Relaxed crystal structures

La4AgO7 (C2/m), relaxed in r2SCAN+rVV10:
{"group": "C2/m", "cell": {"a": 13.348, "b": 4.159, "c": 9.315, "beta": 133.74}, "sites": [["Ag", "2a", 0, 0, 0], ["La", "4i", 0.2503, 0, 0.8418], ["La", "4i", 0.4163, 0, 0.6133], ["O", "2b", 0, 0.5, 0], ["O", "4i", 0.0886, 0, 0.882], ["O", "4i", 0.2032, 0, 0.5525], ["O", "4i", 0.3643, 0, 0.3041]]}

La2PdO4 (I4/mmm), relaxed in r2SCAN+rVV10:
{"group": "I4/mmm", "cell": {"a": 4.054, "c": 12.508}, "sites": [["La", "4e", 0, 0, 0.3497], ["Pd", "2a", 0, 0, 0], ["O", "4c", 0, 0.5, 0], ["O", "4d", 0, 0.5, 0.25]]}

La3Re2O9 (P-1), relaxed in r2SCAN+rVV10:
{"group": "P-1", "cell": {"a": 5.658, "b": 6.834, "c": 11.123, "alpha": 77.66, "beta": 75.61, "gamma": 69.12}, "sites": [["La", "2i", 0.0027, 0.2247, 0.2693], ["La", "2i", 0.224, 0.1638, 0.8826], ["La", "2i", 0.2816, 0.5946, 0.3814], ["Re", "2i", 0.3566, 0.1209, 0.5708], ["Re", "2i", 0.491, 0.6103, 0.9094], ["O", "2i", 0.0665, 0.1137, 0.7101], ["O", "2i", 0.1176, 0.2522, 0.4605], ["O", "2i", 0.1476, 0.8107, 0.9351], ["O", "2i", 0.1783, 0.5124, 0.1879], ["O", "2i", 0.2999, 0.4162, 0.5921], ["O", "2i", 0.3619, 0.479, 0.8155], ["O", "2i", 0.3729, 0.8201, 0.5752], ["O", "2i", 0.3871, 0.1715, 0.0732], ["O", "2i", 0.4161, 0.9412, 0.314]]}

La6Cu6O17 (C2/m), relaxed in r2SCAN+rVV10:
{"group": "C2/m", "cell": {"a": 6.702, "b": 11.65, "c": 10.446, "beta": 96.98}, "sites": [["La", "4i", 0.4575, 0, 0.7618], ["La", "8j", 0.0471, 0.1666, 0.2599], ["Cu", "2a", 0, 0, 0], ["Cu", "2c", 0, 0, 0.5], ["Cu", "4e", 0.25, 0.25, 0], ["Cu", "4h", 0, 0.3374, 0.5], ["O", "2d", 0, 0.5, 0.5], ["O", "4g", 0, 0.1666, 0], ["O", "4h", 0, 0.1683, 0.5], ["O", "4i", 0.1144, 0, 0.6668], ["O", "4i", 0.1891, 0, 0.1414], ["O", "8j", 0.0992, 0.3374, 0.6693], ["O", "8j", 0.1954, 0.3313, 0.1411]]}

LaPdO3 (Pnma), relaxed in r2SCAN+rVV10:
{"group": "Pnma", "cell": {"a": 5.889, "b": 7.788, "c": 5.616}, "sites": [["La", "4c", 0.0618, 0.25, 0.4837], ["Pd", "4a", 0, 0, 0], ["O", "4c", 0.4678, 0.25, 0.6011], ["O", "8d", 0.2038, 0.5479, 0.7]]}

LaTiO3 (Pnma), relaxed in r2SCAN+rVV10:
{"group": "Pnma", "cell": {"a": 5.572, "b": 7.926, "c": 5.576}, "sites": [["La", "4c", 0.0476, 0.25, 0.4939], ["Ti", "4a", 0, 0, 0], ["O", "4c", 0.4956, 0.25, 0.5744], ["O", "8d", 0.2041, 0.5376, 0.7096]]}

LaAgO3 (R-3c), relaxed in r2SCAN+rVV10:
{"group": "R-3c", "cell": {"a": 5.864, "c": 13.42}, "sites": [["Ag", "6b", 0, 0, 0], ["La", "6a", 0, 0, 0.25], ["O", "18e", 0.4058, 0, 0.25]]}

LaScO3 (R-3c), relaxed in r2SCAN+rVV10:
{"group": "R-3c", "cell": {"a": 5.752, "c": 13.794}, "sites": [["Sc", "6b", 0, 0, 0], ["La", "6a", 0, 0, 0.25], ["O", "18e", 0.4108, 0, 0.25]]}

LaCuO3 (R-3c), relaxed in PBEsol:
{"group": "R-3c", "cell": {"a": 5.471, "c": 13.046}, "sites": [["La", "6a", 0, 0, 0.25], ["Cu", "6b", 0, 0, 0], ["O", "18e", 0.448, 0, 0.25]]}
